Relaxed crystal structures

RhTaO4 (Pnc2), relaxed in r2SCAN:
{"group": "Pnc2", "cell": {"a": 5.098, "b": 4.64, "c": 5.616}, "sites": [["Rh", "2a", 0, 0, 0.14], ["Ta", "2b", 0.5, 0, 0.8299], ["O", "4c", 0.1808, 0.2698, 0.3798], ["O", "4c", 0.3397, 0.7283, 0.6165]]}

RhTaO4 (P2), relaxed in r2SCAN:
{"group": "P2", "cell": {"a": 9.202, "b": 5.684, "c": 5.059, "beta": 90.14}, "sites": [["Rh", "1a", 0, 0.138, 0], ["Rh", "2e", 0.2507, 0.6406, 0.0025], ["Rh", "1d", 0.5, 0.8642, 0.5], ["Ta", "1b", 0, 0.8687, 0.5], ["Ta", "2e", 0.25, 0.3721, 0.491], ["Ta", "1c", 0.5, 0.1294, 0], ["O", "2e", 0.1312, 0.3765, 0.177], ["O", "2e", 0.1188, 0.1312, 0.6599], ["O", "2e", 0.3688, 0.3737, 0.8296], ["O", "2e", 0.3806, 0.1295, 0.3287], ["O", "2e", 0.3713, 0.6184, 0.3421], ["O", "2e", 0.3784, 0.8878, 0.8395], ["O", "2e", 0.1314, 0.6302, 0.6593], ["O", "2e", 0.1185, 0.8774, 0.1778]]}

RhTaO4 (Pna21), relaxed in r2SCAN:
{"group": "Pna2_1", "cell": {"a": 5.646, "b": 18.455, "c": 5.086}, "sites": [["Rh", "4a", 0.8916, 0.5624, 0.2564], ["Rh", "4a", 0.3887, 0.6881, 0.25], ["Ta", "4a", 0.6082, 0.5624, 0.7321], ["Ta", "4a", 0.104, 0.6866, 0.7542], ["O", "4a", 0.1296, 0.6287, 0.4302], ["O", "4a", 0.1364, 0.4975, 0.0954], ["O", "4a", 0.3742, 0.4957, 0.5821], ["O", "4a", 0.3787, 0.6286, 0.9118], ["O", "4a", 0.6282, 0.6228, 0.4279], ["O", "4a", 0.6271, 0.7543, 0.0733], ["O", "4a", 0.877, 0.754, 0.5935], ["O", "4a", 0.8759, 0.6204, 0.9123]]}

RhTaO4 (P2/c), relaxed in r2SCAN:
{"group": "P2/c", "cell": {"a": 4.733, "b": 6.036, "c": 9.427, "beta": 90.06}, "sites": [["Rh", "2a", 0, 0, 0], ["Rh", "2f", 0.5, 0.2468, 0.25], ["Ta", "2c", 0, 0.5, 0], ["Ta", "2f", 0.5, 0.7662, 0.25], ["O", "4g", 0.1951, 0.2608, 0.3994], ["O", "4g", 0.1998, 0.2574, 0.9003], ["O", "4g", 0.2981, 0.0102, 0.6485], ["O", "4g", 0.3054, 0.4919, 0.6505]]}

RhTaO4 (P2/c), relaxed in HSEsol:
{"group": "P2/c", "cell": {"a": 4.575, "b": 5.639, "c": 10.045, "beta": 89.33}, "sites": [["Rh", "2e", 0, 0.2757, 0.25], ["Rh", "2b", 0.5, 0.5, 0], ["Ta", "2a", 0, 0, 0], ["Ta", "2f", 0.5, 0.7594, 0.25], ["O", "4g", 0.2346, 0.012, 0.3338], ["O", "4g", 0.7811, 0.2625, 0.4257], ["O", "4g", 0.2584, 0.5209, 0.3305], ["O", "4g", 0.7202, 0.773, 0.4157]]}

RhTaO4 (Pbcn), relaxed in HSEsol:
{"group": "Pbcn", "cell": {"a": 4.57, "b": 5.616, "c": 10.098}, "sites": [["Rh", "4c", 0, 0.2712, 0.25], ["Ta", "4a", 0, 0, 0], ["O", "8d", 0.2324, 0.0079, 0.3382], ["O", "8d", 0.7766, 0.2629, 0.4214]]}

RhTaO4 (Pca21), relaxed in HSEsol:
{"group": "Pca2_1", "cell": {"a": 5.605, "b": 9.145, "c": 10.077}, "sites": [["Rh", "4a", 0.0271, 0.8738, 0.25], ["Rh", "4a", 0.7454, 0.375, -0.0009], ["Ta", "4a", 0.7387, 0.8771, -0.0086], ["Ta", "4a", 0.0267, 0.3744, 0.2431], ["O", "4a", 0.7636, 0.9948, 0.3354], ["O", "4a", 0.0193, 0.7631, 0.4249], ["O", "4a", 0.7636, 0.7606, 0.1646], ["O", "4a", 0.0116, 0.9836, 0.0784], ["O", "4a", 0.7655, 0.493, 0.3284], ["O", "4a", 0.0262, 0.2631, 0.4148], ["O", "4a", 0.7709, 0.2575, 0.1701], ["O", "4a", 0.0184, 0.4865, 0.0835]]}

RhTaO4 (P2/c), relaxed in HSEsol:
{"group": "P2/c", "cell": {"a": 13.744, "b": 5.59, "c": 10.095, "beta": 90.11}, "sites": [["Rh", "2e", 0, 0.272, 0.25], ["Rh", "4g", 0.1661, 0.7789, 0.2517], ["Rh", "4g", 0.3335, 0.9964, 1.0013], ["Rh", "2b", 0.5, 0.5, 0], ["Ta", "2a", 0, 0, 0], ["Ta", "4g", 0.1667, 0.4963, 0.9895], ["Ta", "4g", 0.3324, 0.2821, 0.2406], ["Ta", "2f", 0.5, 0.7873, 0.25], ["O", "4g", 0.0772, 0.0115, 0.338], ["O", "4g", 0.9256, 0.2651, 0.4214], ["O", "4g", 0.0872, 0.5105, 0.3359], ["O", "4g", 0.2408, 0.7682, 0.4261], ["O", "4g", 0.2428, 0.5177, 0.1654], ["O", "4g", 0.0941, 0.7637, 0.0785], ["O", "4g", 0.4103, 0.0175, 0.3298], ["O", "4g", 0.2603, 0.2745, 0.4154], ["O", "4g", 0.2543, 0.0233, 0.172], ["O", "4g", 0.4081, 0.2715, 0.0836], ["O", "4g", 0.4226, 0.5134, 0.3289], ["O", "4g", 0.4261, 0.7704, 0.0865]]}

RhNbO4 (Pna21), relaxed in HSEsol:
{"group": "Pna2_1", "cell": {"a": 5.585, "b": 9.136, "c": 4.999}, "sites": [["Rh", "4a", 0.8892, 0.623, 0.25], ["Nb", "4a", 0.8917, 0.1273, 0.2279], ["O", "4a", 0.129, 0.7534, 0.421], ["O", "4a", 0.114, 0.2579, 0.4129], ["O", "4a", 0.1344, 0.493, 0.0953], ["O", "4a", 0.1263, 0.9932, 0.083]]}

RhNbO4 (Pca21), relaxed in r2SCAN:
{"group": "Pca2_1", "cell": {"a": 5.661, "b": 9.259, "c": 10.138}, "sites": [["Rh", "4a", 0.0238, 0.8731, 0.25], ["Rh", "4a", 0.7442, 0.375, 0.999], ["Nb", "4a", 0.7365, 0.8777, 0.989], ["Nb", "4a", 0.0262, 0.3743, 0.2422], ["O", "4a", 0.7594, 0.9961, 0.3347], ["O", "4a", 0.0199, 0.7616, 0.4261], ["O", "4a", 0.7614, 0.7599, 0.1643], ["O", "4a", 0.0072, 0.9834, 0.0786], ["O", "4a", 0.7601, 0.4936, 0.3287], ["O", "4a", 0.0257, 0.2623, 0.4145], ["O", "4a", 0.768, 0.2569, 0.1714], ["O", "4a", 0.0182, 0.4871, 0.0834]]}
